Relaxed surfaces of NiLiAu6 (Fm-3m)

Miller indices refer to the conventional cell with roughly a = 8.0 Å. A slab's termination, or an adsorbate's site, needn't be the most stable one. Unless it was free, the lattice is the bulk crystal's, which may come from another functional.

A (111) slab (12 Au, 2 Li and 2 Ni atoms), relaxed in RPBE with the first 8 atoms held:
16
Lattice="5.7697 0 0 -2.8849 4.9967 0 0 0 21.2864" pbc="T T F"
Au 2.885 0.021 5.793
Au 1.461 2.488 5.793
Au 4.309 2.488 5.793
Ni 0 0 6.072
Au 0 1.666 8.215
Li 2.885 1.666 8.215
Au -1.442 4.164 8.215
Au 1.442 4.164 8.215
Au 1.441 0.832 10.58
Au 4.329 0.832 10.58
Ni 0 3.331 10.581
Au 2.885 3.333 10.58
Au -1.424 2.509 12.967
Au 1.424 2.509 12.967
Au 0 4.976 12.967
Li 0 0 13.14

A (111) slab (12 Au, 2 Li and 2 Ni atoms), relaxed in RPBE with the first 8 atoms held:
16
Lattice="5.7697 0 0 -2.8849 4.9967 0 0 0 21.2864" pbc="T T F"
Li 0 0 5.654
Au -1.424 2.509 5.829
Au 1.424 2.509 5.829
Au 0 4.976 5.829
Au 1.442 0.833 8.215
Au 4.327 0.833 8.215
Ni 0 3.331 8.215
Au 2.885 3.331 8.215
Au 0 1.682 10.568
Au -1.428 4.156 10.568
Au 1.428 4.156 10.568
Li 2.885 1.666 10.703
Ni 0 0 12.704
Au 2.885 0.019 13.012
Au 1.459 2.489 13.012
Au 4.311 2.489 13.012

A (111) slab with H added as an adsorbate (12 Au, 1 H, 2 Li and 2 Ni atoms), relaxed in RPBE with the first 8 atoms held:
17
Lattice="5.7697 0 0 -2.8849 4.9967 0 0 0 21.2864" pbc="T T F"
Li 0 0 5.654
Au -1.424 2.509 5.829
Au 1.424 2.509 5.829
Au 0 4.976 5.829
Au 1.442 0.833 8.215
Au 4.327 0.833 8.215
Ni 0 3.331 8.215
Au 2.885 3.331 8.215
Au 0.002 1.687 10.558
Au -1.423 4.155 10.558
Au 1.433 4.158 10.601
Li 2.892 1.67 10.703
Ni 0.043 0.025 12.746
Au -1.421 2.511 13.011
Au 2.965 0.018 13.085
Au 1.498 2.559 13.085
H 1.267 0.732 13.669

A (111) slab with H added as an adsorbate (12 Au, 1 H, 2 Li and 2 Ni atoms), relaxed in RPBE with the first 8 atoms held:
17
Lattice="5.7697 0 0 -2.8849 4.9967 0 0 0 21.2864" pbc="T T F"
Au 2.885 0.021 5.793
Au 1.461 2.488 5.793
Au 4.309 2.488 5.793
Ni 0 0 6.072
Au 0 1.666 8.215
Li 2.885 1.666 8.215
Au -1.442 4.164 8.215
Au 1.442 4.164 8.215
Au 4.281 0.859 10.545
Au 1.403 0.846 10.593
Ni -0.066 3.369 10.636
Au 2.853 3.358 10.593
Au 1.333 2.561 12.919
Au 2.805 0.003 13.027
Au 4.284 2.566 13.027
Li 5.651 0.068 13.09
H 3.75 1.166 14.048

A (111) slab with H added as an adsorbate (12 Au, 1 H, 2 Li and 2 Ni atoms), relaxed in RPBE with the first 8 atoms held:
17
Lattice="5.7697 0 0 -2.8849 4.9967 0 0 0 21.2864" pbc="T T F"
Li 0 0 5.654
Au -1.424 2.509 5.829
Au 1.424 2.509 5.829
Au 0 4.976 5.829
Au 1.442 0.833 8.215
Au 4.327 0.833 8.215
Ni 0 3.331 8.215
Au 2.885 3.331 8.215
Au 0 1.679 10.583
Au -1.43 4.157 10.583
Au 1.43 4.157 10.583
Li 2.885 1.666 10.754
Ni 0 0 12.781
Au 2.885 0.018 13.062
Au 1.458 2.489 13.062
Au 4.312 2.489 13.062
H 0 0 14.259
